Relaxed surfaces of HfSe2Ca3P2 (R-3m)

Miller indices refer to the conventional cell with roughly a = 4.0 Å, c = 40.6 Å. A slab's termination, or an adsorbate's site, needn't be the most stable one. Unless it was free, the lattice is the bulk crystal's, which may come from another functional.

A (01-18) slab (12 Ca, 4 Hf, 8 P and 8 Se atoms), relaxed in r2SCAN+rVV10:
32
Lattice="3.9714 0 0 0 16.3045 0 0 0 23.8612" pbc="T T F"
Se 0 0.279 7.389
Se 0 4.591 7.371
Ca 1.986 2.432 7.465
Ca 1.986 14.41 7.636
Ca 1.986 6.694 7.703
P 0 12.225 7.725
P 0 8.76 7.958
Hf 1.986 10.556 8.164
Se 1.986 2.539 10.344
Ca 0 4.643 10.327
Ca 0 0.419 10.358
Se 1.986 14.643 10.533
P 1.986 6.766 10.607
Hf 0 8.543 10.592
Ca 0 12.557 10.624
P 1.986 10.399 10.653
Ca 1.986 2.64 13.237
P 0 4.798 13.208
Se 0 0.554 13.328
Hf 1.986 6.653 13.269
P 0 8.43 13.254
Ca 1.986 10.553 13.535
Se 0 12.657 13.518
Ca 1.986 14.778 13.504
Hf 0 4.641 15.698
P 1.986 6.437 15.904
P 1.986 2.971 16.136
Ca 0 0.786 16.226
Ca 0 8.503 16.158
Ca 0 12.765 16.397
Se 1.986 10.606 16.49
Se 1.986 14.918 16.472

A (01-18) slab with CO added as an adsorbate (1 C, 24 Ca, 8 Hf, 1 O, 16 P and 16 Se atoms), relaxed in r2SCAN+rVV10 with the first 32 atoms held:
66
Lattice="7.9428 0 0 0 16.3045 0 0 0 23.8612" pbc="T T F"
Se 0 0.279 6.139
Se 3.971 0.279 6.139
Se 0 4.591 6.121
Se 3.971 4.591 6.121
Ca 1.986 2.432 6.215
Ca 5.957 2.432 6.215
Ca 1.986 14.41 6.386
Ca 5.957 14.41 6.386
Ca 1.986 6.694 6.453
Ca 5.957 6.694 6.453
P 0 12.225 6.475
P 3.971 12.225 6.475
P 0 8.76 6.708
P 3.971 8.76 6.708
Hf 1.986 10.556 6.914
Hf 5.957 10.556 6.914
Ca 0 0.419 9.108
Ca 3.971 0.419 9.108
Se 1.986 2.539 9.094
Se 5.957 2.539 9.094
Ca 0 4.643 9.077
Ca 3.971 4.643 9.077
Hf 0 8.543 9.342
Hf 3.971 8.543 9.342
Se 1.986 14.643 9.283
Se 5.957 14.643 9.283
P 1.986 6.766 9.357
P 5.957 6.766 9.357
P 1.986 10.399 9.403
P 5.957 10.399 9.403
Ca 0 12.557 9.374
Ca 3.971 12.557 9.374
P -0.001 4.808 11.931
Ca 1.977 2.646 11.988
Ca 5.964 2.645 11.986
P 3.971 4.789 11.963
Hf 1.958 6.631 12.02
Hf 5.982 6.633 12.019
P 0 8.427 12.011
P 3.971 8.42 12
Se 0 0.553 12.086
Se 3.97 0.561 12.092
Ca 1.99 10.545 12.28
Ca 5.952 10.545 12.28
Se 0 12.654 12.268
Se 3.971 12.657 12.27
Ca 1.986 14.774 12.251
Ca 5.955 14.775 12.251
Hf 3.971 4.655 14.442
Hf 7.936 4.593 14.496
P 2.01 6.44 14.655
P 5.936 6.439 14.657
P 1.988 2.958 14.91
P 5.954 2.955 14.907
Ca 0.001 8.498 14.909
Ca 3.972 8.507 14.901
Ca 0 0.757 14.981
Ca 3.97 0.768 14.99
Ca 0 12.755 15.144
Ca 3.971 12.754 15.147
Se 1.984 10.604 15.24
Se 5.96 10.604 15.24
Se 1.986 14.908 15.224
Se 5.956 14.909 15.224
C 0.057 5.027 16.745
O 0.093 5.25 17.858

A (01-18) slab with CO added as an adsorbate (1 C, 24 Ca, 8 Hf, 1 O, 16 P and 16 Se atoms), relaxed in r2SCAN+rVV10 with the first 32 atoms held:
66
Lattice="7.9428 0 0 0 16.3045 0 0 0 23.8612" pbc="T T F"
Se 0 0.279 6.139
Se 3.971 0.279 6.139
Se 0 4.591 6.121
Se 3.971 4.591 6.121
Ca 1.986 2.432 6.215
Ca 5.957 2.432 6.215
Ca 1.986 14.41 6.386
Ca 5.957 14.41 6.386
Ca 1.986 6.694 6.453
Ca 5.957 6.694 6.453
P 0 12.225 6.475
P 3.971 12.225 6.475
P 0 8.76 6.708
P 3.971 8.76 6.708
Hf 1.986 10.556 6.914
Hf 5.957 10.556 6.914
Ca 0 0.419 9.108
Ca 3.971 0.419 9.108
Se 1.986 2.539 9.094
Se 5.957 2.539 9.094
Ca 0 4.643 9.077
Ca 3.971 4.643 9.077
Hf 0 8.543 9.342
Hf 3.971 8.543 9.342
Se 1.986 14.643 9.283
Se 5.957 14.643 9.283
P 1.986 6.766 9.357
P 5.957 6.766 9.357
P 1.986 10.399 9.403
P 5.957 10.399 9.403
Ca 0 12.557 9.374
Ca 3.971 12.557 9.374
Ca 1.987 2.642 11.985
Ca 5.957 2.642 11.985
P 0 4.8 11.955
P 3.972 4.802 11.956
Hf 1.983 6.661 12.019
Hf 5.96 6.661 12.02
P 0 8.434 12.001
P 3.972 8.434 12.004
Se 0 0.557 12.078
Se 3.972 0.556 12.078
Ca 1.985 10.559 12.285
Ca 5.958 10.559 12.285
Se 0 12.661 12.268
Se 3.972 12.662 12.267
Ca 1.986 14.781 12.252
Ca 5.957 14.781 12.252
Hf 0 4.638 14.44
Hf 3.972 4.642 14.443
P 1.99 6.439 14.652
P 5.954 6.439 14.652
P 1.985 2.975 14.885
P 5.958 2.975 14.885
Ca 0 8.517 14.933
Ca 3.972 8.511 14.907
Ca 0 0.789 14.974
Ca 3.972 0.789 14.975
Ca 0 12.77 15.148
Ca 3.972 12.774 15.146
Se 1.991 10.62 15.24
Se 5.952 10.621 15.24
Se 1.985 14.925 15.22
Se 5.958 14.926 15.22
C 0.02 7.389 17.321
O 0.033 6.747 18.248
